Relaxed structures: amorphous Ti77Nb23 oxide

A learned potential made each cell by melting and quenching, and DFT then relaxed it at 0 K.

A cell of the glass, with its volume free (Nb8O70Ti25), relaxed in r2SCAN+rVV10:
103
Lattice="10.6962 0 0 0 10.6962 0 0 0 10.6962" pbc="T T T"
O 7.179 1.726 0.097
O 7.494 4.202 0.078
Ti 9.369 4.389 0.247
Ti 1.016 6.2 0.152
O 0.826 9.71 0.199
O 0.595 4.403 0.878
O 3.885 2.553 0.986
Ti 3.625 4.513 1.077
O 3.166 8.859 1.106
Ti 7.127 8.119 1.211
Ti 4.854 9.878 1.155
O 9.441 2.715 1.28
O 5.186 5.344 1.264
O 8.917 8.356 1.323
Ti 8.171 1.018 1.449
O 9.183 5.669 1.536
O 0.745 7.467 1.471
Ti 0.594 2.724 1.633
Ti 10.472 9.172 1.642
O 7.067 10.125 1.917
O 1.679 1.226 2.002
O 5.364 8.228 2.013
O 2.719 6.096 2.192
O 4.748 0.442 2.438
O 9.872 0.11 2.457
O 2.393 3.642 2.544
O 7.044 6.769 2.625
Ti 3.391 1.82 2.67
Ti 2.344 7.897 2.653
O 7.508 1.513 3.107
O 1.1 9.345 3.089
Ti 8.66 6.077 3.212
Ti 0.641 0.472 3.629
O 0.077 2.38 3.601
Ti 6.634 0.08 3.772
O 4.537 2.829 3.783
Ti 2.007 5.178 3.809
Ti 5.518 7.366 3.794
O 3.754 8.386 3.802
O 0.262 4.955 3.946
O 8.456 4.42 3.987
O 9.725 7.342 3.967
O 2.59 0.821 4.162
O 6.641 8.825 4.205
O 4.559 5.694 4.258
O 1.829 7 4.452
Nb 9.846 3.564 4.891
O 5.314 0.417 4.973
Nb 4.62 4.034 5.2
O 7.197 6.583 5.196
O 10.622 0.217 5.317
O 2.518 4.182 5.273
O 8.774 2.143 5.424
O 7.767 10.426 5.453
Ti 3.717 0.792 5.627
Ti 10.625 7.502 5.581
Ti 3.247 8.151 5.685
O 6.347 4.053 5.802
O 5.024 7.853 5.826
Nb 7.245 8.43 6.082
O 1.145 8.779 6.062
O 9.089 8.358 6.336
Ti 8.978 0.673 6.388
O 4.026 2.444 6.363
O 3.227 9.901 6.442
O 0.312 3.454 6.541
O 1.861 1.397 6.556
O 8.904 4.685 6.623
Ti 7.249 5.351 6.74
O 0.072 6.284 6.879
Ti 1.223 10.421 6.893
Ti 2.267 3.174 6.995
O 2.829 7.039 7.14
O 4 4.659 7.217
O 7.003 7.013 7.64
O 6.555 9.397 7.642
O 10.277 0.181 7.817
O 8.123 1.512 7.875
Ti 10.419 4.784 7.902
O 1.61 4.577 8.208
O 6.784 4.416 8.427
Nb 3.203 5.798 8.418
O 5.651 1.905 8.667
O 2.774 2.351 8.713
O 1.746 10.254 8.721
O 4.131 8.786 8.937
Nb 5.908 8.192 8.963
Nb 7.43 2.688 9.097
O 9.339 3.559 9.107
O 4.904 6.417 9.134
O 1.896 7.444 9.64
Nb 0.072 0.39 9.737
O 10.323 5.78 9.701
Nb 4.183 2.005 9.77
Ti 2.615 9.096 9.947
O 4.647 3.983 9.986
Ti 6.052 5.235 10.302
O 2.659 5.313 10.415
O 6.947 6.996 10.383
O 3.936 0.192 10.479
O 0.691 1.92 10.462
O 6.191 9.305 10.515
O 9.199 0.12 10.624

A cell of the glass, with its volume free (Nb8O70Ti25), relaxed in r2SCAN+rVV10:
103
Lattice="10.9252 0 0 0 10.9252 0 0 0 10.9252" pbc="T T T"
O 4.813 2.875 0.05
Ti 9.913 4.783 0.412
O 3.718 5.121 0.604
O 1.072 9.661 0.576
Ti 4.244 1.18 0.68
O 6.252 0.737 0.803
Nb 0.617 0.431 0.85
O 2.394 1.32 0.999
O 9.66 0.684 1.194
Ti 8.229 1.816 1.18
O 8.731 5.877 1.256
O 8.988 3.37 1.536
O 0.414 4.571 1.491
O 6.563 4.151 1.666
O 3.566 7.606 1.725
O 0.68 7.426 1.76
Nb 4.753 4.114 1.852
O 4.17 0.011 2.264
O 4.231 2.41 2.487
O 6.22 9.059 2.501
Ti 5.978 10.829 2.6
Ti 7.966 5.006 2.661
Ti 2.09 7.406 2.846
O 1.047 0.264 2.901
O 7.394 1.401 2.862
Ti 2.655 1.376 3.088
O 6.846 6.393 3.198
O 1.598 2.874 3.348
Ti 0.573 4.475 3.319
O 4.449 5.014 3.409
O 9.689 4.939 3.633
O 1.812 5.787 3.69
Ti 5.818 7.726 3.664
O 1.807 8.767 4.045
O 7.532 3.791 4.194
O 4.029 7.357 4.343
O 6.08 0.136 4.429
Ti 0.603 10.362 4.608
Nb 7.179 1.93 4.74
O 2.738 1.113 4.855
O 9.837 10.12 4.868
Ti 3.771 5.432 5.108
O 0.21 3.855 5.228
O 6.593 8.282 5.225
O 9.043 2.245 5.266
O 2.972 3.862 5.518
Ti 9.123 4.303 5.452
O 0.31 1.033 5.586
O 5.607 2.468 5.613
O 8.418 6.002 5.563
O 4.386 9.65 5.595
Nb 1.611 2.599 5.658
Nb 3.026 8.51 5.754
O 5.193 5.159 6.139
O 7.631 0.524 6.173
Ti 6.278 10.063 6.212
Ti 9.525 0.649 6.328
O 2.663 6.545 6.259
O 1.422 9.614 6.258
Ti 7.665 7.291 6.578
O 7.586 3.802 6.875
Ti 5.69 3.617 7.048
O 7.601 9.145 7.229
O 9.786 4.534 7.33
O 1.447 2.423 7.478
O 10.059 10.274 7.604
O 9.184 7.314 7.732
O 3.36 8.415 7.684
O 6.494 6.724 7.811
O 5.383 10.494 7.76
O 9.475 1.911 7.855
O 0.698 7.566 7.908
O 4.096 3.17 7.966
Ti 2.255 6.569 8.13
Ti 0.696 9.463 8.085
O 6.647 2.079 8.247
O 1.184 5.165 8.331
Ti 10.282 5.941 8.39
Nb 8.398 3.212 8.576
Ti 3.901 9.92 8.785
O 2.103 10.351 8.818
Ti 8.658 9.073 8.88
O 5.986 4.482 9.074
O 3.788 5.957 9.125
Ti 0.861 2.801 9.184
O 8.48 5.147 9.425
Ti 6.986 6.263 9.493
O 7.724 10.571 9.469
Ti 6.485 0.887 9.617
Nb 4.132 4.063 9.579
O 10.432 8.969 9.678
O 10.207 3.587 9.82
O 4.489 0.534 9.898
O 7.844 7.874 9.897
O 2.325 3.369 9.972
O 0.538 1.229 10.071
O 2.104 7.416 10.132
O 4.43 8.811 10.126
O 7.826 2.224 10.302
O 10.59 6.297 10.28
O 5.79 6.571 10.906
Nb 4.027 7.137 10.89
Ti 0.53 7.858 10.889

A cell of the glass, with its volume free (Nb8O70Ti25), relaxed in r2SCAN+rVV10:
103
Lattice="10.598 0 0 0 10.598 0 0 0 10.598" pbc="T T T"
O 8.129 3.36 0.056
O 0.62 4.949 0.077
O 10.372 2.379 0.267
Ti 7.146 4.965 0.265
O 5.691 8.885 0.318
O 5.542 6.16 0.695
O 0.337 9.955 0.741
Ti 7.336 9.759 0.853
Ti 1.646 8.588 1.031
O 8.508 0.807 1.178
O 3.216 5.363 1.174
O 8.2 8.091 1.209
Ti 9.197 6.687 1.37
O 3.973 0.649 1.455
Nb 1.555 4.437 1.691
O 0.324 7.372 1.794
O 3.358 8.004 1.815
O 7.775 5.437 1.884
Ti 9.386 2.346 1.975
O 5.144 3.261 2.303
O 10.09 4.1 2.318
Nb 4.554 6.723 2.304
O 2.496 3.092 2.637
O 6.798 9.844 2.604
Ti 3.952 1.844 2.779
O 10.569 1.474 2.981
O 7.941 2.936 3.048
O 1.468 9.222 2.97
O 1.574 5.391 3.245
O 9.36 6.51 3.413
O 5.906 7.38 3.441
Ti 8.711 4.773 3.625
O 5.504 1.304 3.716
Ti 6.217 3.153 3.747
Ti 0.916 0.126 3.756
O 4.056 5.705 3.782
Ti 0.132 7.879 3.767
O 9.812 9.573 3.931
O 2.736 0.893 4.017
O 6.792 4.928 4.194
Ti 6.253 10.289 4.229
Ti 2.8 4.382 4.435
O 4.363 3.331 4.759
O 7.738 0.425 5.035
O 1.415 7.51 5.007
O 1.29 3.345 5.119
Ti 6.138 6.503 5.129
O 9.325 4.185 5.195
O 4.651 10.049 5.278
O 6.843 8.682 5.433
Ti 8.629 9.325 5.462
O 9.695 7.814 5.563
O 1.122 10.444 5.585
O 6.728 2.596 5.691
Ti 3.023 0.522 5.888
O 2.808 5.12 6.077
O 7.648 6.327 6.215
O 4.748 7.362 6.228
Nb 0.055 3.556 6.442
O 5.434 5.072 6.495
O 9.631 1.89 6.599
Ti 5.237 3.212 6.585
O 0.371 5.481 6.725
Nb 0.606 7.292 6.742
O 3.971 1.859 6.835
Ti 7.693 1.359 6.946
O 1.672 1.647 7.01
Nb 5.242 9.181 7.02
O 9.057 10.158 7.006
Ti 0.21 0.326 7.221
Ti 3.88 5.934 7.229
O 3.27 9.822 7.173
O 6.357 0.044 7.327
O 2.411 7.173 7.586
O 0.821 9.095 7.773
O 6.385 2.555 8.015
Nb 8.227 6.145 7.969
O 9.006 4.406 8.081
O 9.634 7.277 8.098
O 3.858 3.966 8.213
O 6.601 8.027 8.155
O 0.761 3.447 8.429
Nb 2.68 2.464 8.541
O 8.392 1.454 8.847
Ti 2.341 8.682 8.791
O 4.4 8.77 8.838
O 0.553 0.733 8.958
O 4.189 6.226 9.147
O 6.754 5.88 9.213
O 3.736 1.15 9.3
Ti 5.622 7.478 9.607
Ti 6.929 2.177 9.725
Ti 10.026 3.961 9.774
O 8.537 9.684 9.928
O 1.544 7.627 10.058
Ti 4.095 4.628 10.222
Nb 9.808 0.359 10.299
O 2.715 3.35 10.341
O 5.674 3.697 10.331
O 8.909 5.742 10.304
O 2.7 9.702 10.395
O 6.202 0.671 10.471
Ti 4.408 10.455 10.499
